Relaxed surfaces of Zn4Te3Re2O20 (P-3)

Miller indices refer to the conventional cell with roughly a = 5.0 Å, c = 16.3 Å. A slab's termination, or an adsorbate's site, needn't be the most stable one. Unless it was free, the lattice is the bulk crystal's, which may come from another functional.

A (0001) slab (20 O, 2 Re, 3 Te and 4 Zn atoms), relaxed in r2SCAN+rVV10:
29
Lattice="5.1347 0 0 -2.5674 4.4468 0 0 0 30.2901" pbc="T T F"
O 2.567 1.482 7.286
Re 2.567 1.482 8.977
O 3.523 0.149 9.561
O 0.935 1.321 9.561
O 3.244 2.976 9.561
Zn 0 0 10.818
O -0.843 1.584 11.955
O 1.617 2.925 11.955
O -0.775 4.385 11.955
Zn 2.567 1.482 12.903
Te 0 2.965 12.866
O 0.733 1.498 14.105
O -1.636 3.063 14.105
O 0.904 4.332 14.105
Te 0 0 15.145
O 1.664 0.115 16.186
O 4.204 1.384 16.186
O 1.835 2.949 16.186
Te 2.567 1.482 17.424
Zn 0 2.965 17.387
O 3.342 0.062 18.335
O 0.95 1.522 18.335
O 3.41 2.863 18.335
Zn 0 0 19.472
O -0.677 1.47 20.729
O 1.632 3.125 20.729
O -0.956 4.298 20.729
Re 0 2.965 21.313
O 0 2.965 23.004

A (0001) slab (40 O, 4 Re, 6 Te and 8 Zn atoms), relaxed in r2SCAN+rVV10 with the first 30 atoms held:
58
Lattice="5.1347 0 0 -2.5674 4.4468 0 0 0 46.0777" pbc="T T F"
Te 0 0 15.145
O 1.664 0.114 16.186
O 4.204 1.383 16.186
O 1.835 2.949 16.186
Te 2.567 1.482 17.422
Zn 0 2.965 17.392
O 3.341 0.063 18.335
O 0.952 1.522 18.335
O 3.41 2.862 18.335
Zn 0 0 19.464
O -0.65 1.47 20.728
O 1.619 3.148 20.728
O -0.969 4.275 20.728
Re 0 2.965 21.328
O 2.567 1.482 23.048
O 0 2.965 23.03
Re 2.567 1.482 24.75
O 3.536 0.172 25.349
O 0.948 1.298 25.349
O 3.218 2.977 25.349
Zn 0 0 26.614
O -0.842 1.585 27.743
O 1.616 2.925 27.743
O -0.773 4.384 27.743
Zn 2.567 1.482 28.686
Te 0 2.965 28.656
O 0.733 1.498 29.892
O -1.637 3.063 29.892
O 0.904 4.333 29.892
Te 0 0 30.933
O 2.567 1.482 7.286
Re 2.567 1.482 8.977
O 3.523 0.149 9.561
O 0.935 1.321 9.561
O 3.244 2.976 9.561
Zn 0 0 10.818
O -0.843 1.584 11.955
O 1.617 2.925 11.955
O -0.775 4.385 11.955
Zn 2.567 1.482 12.903
Te 0 2.965 12.866
O 0.733 1.498 14.105
O -1.636 3.063 14.105
O 0.904 4.332 14.105
O 1.664 0.115 31.973
O 4.204 1.384 31.973
O 1.835 2.949 31.973
Te 2.567 1.482 33.212
Zn 0 2.965 33.174
O 3.342 0.062 34.123
O 0.95 1.522 34.123
O 3.41 2.863 34.123
Zn 0 0 35.259
O -0.677 1.47 36.516
O 1.632 3.125 36.516
O -0.956 4.298 36.516
Re 0 2.965 37.1
O 0 2.965 38.791
